Relaxed structures: Ir(111) on LaAlO3(10−10) (rhombohedral perovskite structure)

The metal film is strained to fit the substrate, and the learned potential PET-MAD placed it. DFT then relaxed the substrate's upper half and the film's two nearest planes, with the rest of the film rigid.

The substrate's slab alone (24 Al, 24 La and 72 O atoms), relaxed in r2SCAN+rVV10:
120
Lattice="-2.028 4.9542 0 -24.2049 -9.9083 0 0 0 29.3448" pbc="T T F"
O -21.245 -8.366 5.501
O -9.143 -3.412 5.501
O -16.99 -1.504 5.5
O -4.887 3.45 5.5
La -13.257 -5.385 6.414
La -21.306 -2.979 6.414
La -1.154 -0.43 6.414
La -9.204 1.975 6.414
O -20.53 -5.211 6.62
O -14.267 -3.25 6.619
O -8.427 -0.256 6.62
O -2.165 1.704 6.619
Al -16.201 -6.616 6.667
Al -24.27 -4.164 6.666
Al -4.099 -1.662 6.667
Al -12.167 0.79 6.666
O -24.778 -5.816 6.94
O -17.72 -5.791 6.939
O -12.676 -0.862 6.94
O -5.618 -0.837 6.939
O -23.637 -8.256 7.31
O -18.623 -3.253 7.312
O -11.534 -3.302 7.31
O -6.52 1.701 7.312
Al -19.168 -4.97 7.87
Al -13.128 -2.465 7.869
Al -7.066 -0.016 7.87
Al -1.026 2.49 7.869
La -22.152 -6.216 8.011
La -16.13 -3.669 8.011
La -10.05 -1.262 8.011
La -4.028 1.285 8.011
O -15.211 -5.984 8.05
O -23.121 -3.922 8.05
O -3.108 -1.03 8.05
O -11.018 1.033 8.05
O -19.656 -6.692 8.636
O -7.554 -1.738 8.636
O -14.684 -1.581 8.636
O -2.582 3.373 8.636
O -20.601 -4.134 8.993
O -13.562 -4.066 8.992
O -8.498 0.82 8.993
O -1.46 0.888 8.992
O -24.276 -6.815 9.473
O -18.064 -4.731 9.473
O -12.173 -1.861 9.473
O -5.961 0.223 9.473
La -23.248 -9.512 9.594
Al -14.108 -5.771 9.596
La -11.146 -4.558 9.594
Al -22.185 -3.3 9.596
La -19.222 -2.089 9.595
Al -2.006 -0.817 9.596
Al -10.082 1.654 9.596
La -7.12 2.866 9.595
O -21.715 -7.362 10.194
O -16.621 -2.546 10.194
O -9.612 -2.408 10.194
O -4.518 2.408 10.194
O -15.58 -4.996 10.493
O -22.691 -4.886 10.494
O -3.478 -0.042 10.493
O -10.588 0.069 10.494
Al -23.206 -6.616 11.062
La -20.122 -5.34 11.054
Al -17.161 -4.123 11.062
La -14.068 -2.871 11.053
Al -11.103 -1.662 11.062
La -8.02 -0.386 11.054
Al -5.059 0.831 11.062
La -1.965 2.083 11.053
O -19.253 -7.641 11.174
O -7.15 -2.687 11.174
O -15.061 -0.621 11.174
O -2.959 4.333 11.174
O -23.755 -8.322 11.652
O -11.653 -3.367 11.652
O -18.749 -3.293 11.652
O -6.646 1.661 11.652
O -24.654 -5.847 12.02
O -17.654 -5.688 12.02
O -12.552 -0.893 12.02
O -5.552 -0.734 12.02
O -22.101 -6.42 12.611
O -16.236 -3.489 12.611
O -9.999 -1.465 12.611
O -4.133 1.465 12.611
La -15.165 -6.162 12.652
La -23.212 -3.763 12.652
La -3.062 -1.208 12.652
La -11.11 1.191 12.652
Al -18.148 -7.412 12.781
Al -26.215 -4.964 12.78
Al -6.045 -2.458 12.781
Al -14.113 -0.01 12.78
O -20.727 -4.175 13.333
O -13.681 -4.126 13.333
O -8.625 0.779 13.333
O -1.579 0.828 13.333
O -19.592 -6.586 13.72
O -14.564 -1.611 13.719
O -7.489 -1.632 13.72
O -2.461 3.343 13.719
O -23.058 -9.129 14.036
Al -21.114 -5.766 13.984
O -10.955 -4.175 14.036
Al -15.073 -3.263 13.984
O -18.817 -2.229 14.036
Al -9.012 -0.812 13.984
Al -2.971 1.691 13.984
O -6.715 2.725 14.036
La -24.059 -6.998 14.245
La -18.037 -4.449 14.245
La -11.957 -2.044 14.245
La -5.935 0.505 14.245
O -22.36 -5.9 15.145
O -16.055 -4.043 15.144
O -10.257 -0.946 15.145
O -3.952 0.912 15.144

The strained film alone (88 Ir atoms), relaxed in r2SCAN+rVV10:
88
Lattice="-2.028 4.9542 0 -24.2049 -9.9083 0 0 0 29.3448" pbc="T T F"
Ir -20.517 -8.17 17.456
Ir -23.271 -7.719 17.456
Ir -18.778 -6.143 17.456
Ir -21.531 -5.693 17.456
Ir -24.285 -5.242 17.456
Ir -14.285 -4.567 17.456
Ir -17.038 -4.116 17.456
Ir -19.792 -3.666 17.456
Ir -9.792 -2.99 17.456
Ir -12.545 -2.54 17.456
Ir -15.299 -2.09 17.456
Ir -18.052 -1.639 17.456
Ir -5.299 -1.414 17.456
Ir -8.052 -0.964 17.456
Ir -10.806 -0.513 17.456
Ir -13.559 -0.063 17.456
Ir -0.806 0.162 17.456
Ir -3.559 0.613 17.456
Ir -6.313 1.063 17.456
Ir -9.066 1.513 17.456
Ir -1.82 2.639 17.456
Ir -4.573 3.09 17.456
Ir -23.519 -9.248 19.631
Ir -19.026 -7.672 19.631
Ir -21.779 -7.222 19.631
Ir -24.533 -6.771 19.631
Ir -17.286 -5.645 19.631
Ir -20.04 -5.195 19.631
Ir -22.793 -4.745 19.631
Ir -12.793 -4.069 19.631
Ir -15.547 -3.619 19.631
Ir -18.3 -3.168 19.631
Ir -8.3 -2.493 19.631
Ir -11.054 -2.042 19.631
Ir -13.807 -1.592 19.631
Ir -16.561 -1.142 19.631
Ir -3.807 -0.917 19.631
Ir -6.56 -0.466 19.631
Ir -9.314 -0.016 19.631
Ir -12.068 0.435 19.631
Ir -2.067 1.11 19.631
Ir -4.821 1.561 19.631
Ir -7.574 2.011 19.631
Ir -3.081 3.587 19.631
Ir -22.027 -8.75 21.805
Ir -24.78 -8.3 21.805
Ir -17.534 -7.174 21.805
Ir -20.287 -6.724 21.805
Ir -23.041 -6.273 21.805
Ir -25.794 -5.823 21.805
Ir -15.794 -5.147 21.805
Ir -18.548 -4.697 21.805
Ir -21.301 -4.247 21.805
Ir -11.301 -3.571 21.805
Ir -14.054 -3.121 21.805
Ir -16.808 -2.67 21.805
Ir -6.808 -1.995 21.805
Ir -9.561 -1.544 21.805
Ir -12.315 -1.094 21.805
Ir -15.069 -0.643 21.805
Ir -2.315 -0.418 21.805
Ir -5.068 0.032 21.805
Ir -7.822 0.483 21.805
Ir -10.575 0.933 21.805
Ir -3.329 2.059 21.805
Ir -6.082 2.509 21.805
Ir -20.529 -8.225 24.019
Ir -23.282 -7.774 24.019
Ir -18.789 -6.198 24.019
Ir -21.543 -5.748 24.019
Ir -24.297 -5.297 24.019
Ir -14.296 -4.622 24.019
Ir -17.05 -4.171 24.019
Ir -19.803 -3.721 24.019
Ir -9.803 -3.046 24.019
Ir -12.557 -2.595 24.019
Ir -15.31 -2.145 24.019
Ir -18.064 -1.694 24.019
Ir -5.31 -1.469 24.019
Ir -8.064 -1.019 24.019
Ir -10.817 -0.568 24.019
Ir -13.571 -0.118 24.019
Ir -0.817 0.107 24.019
Ir -3.571 0.557 24.019
Ir -6.324 1.008 24.019
Ir -9.078 1.458 24.019
Ir -1.831 2.584 24.019
Ir -4.585 3.035 24.019
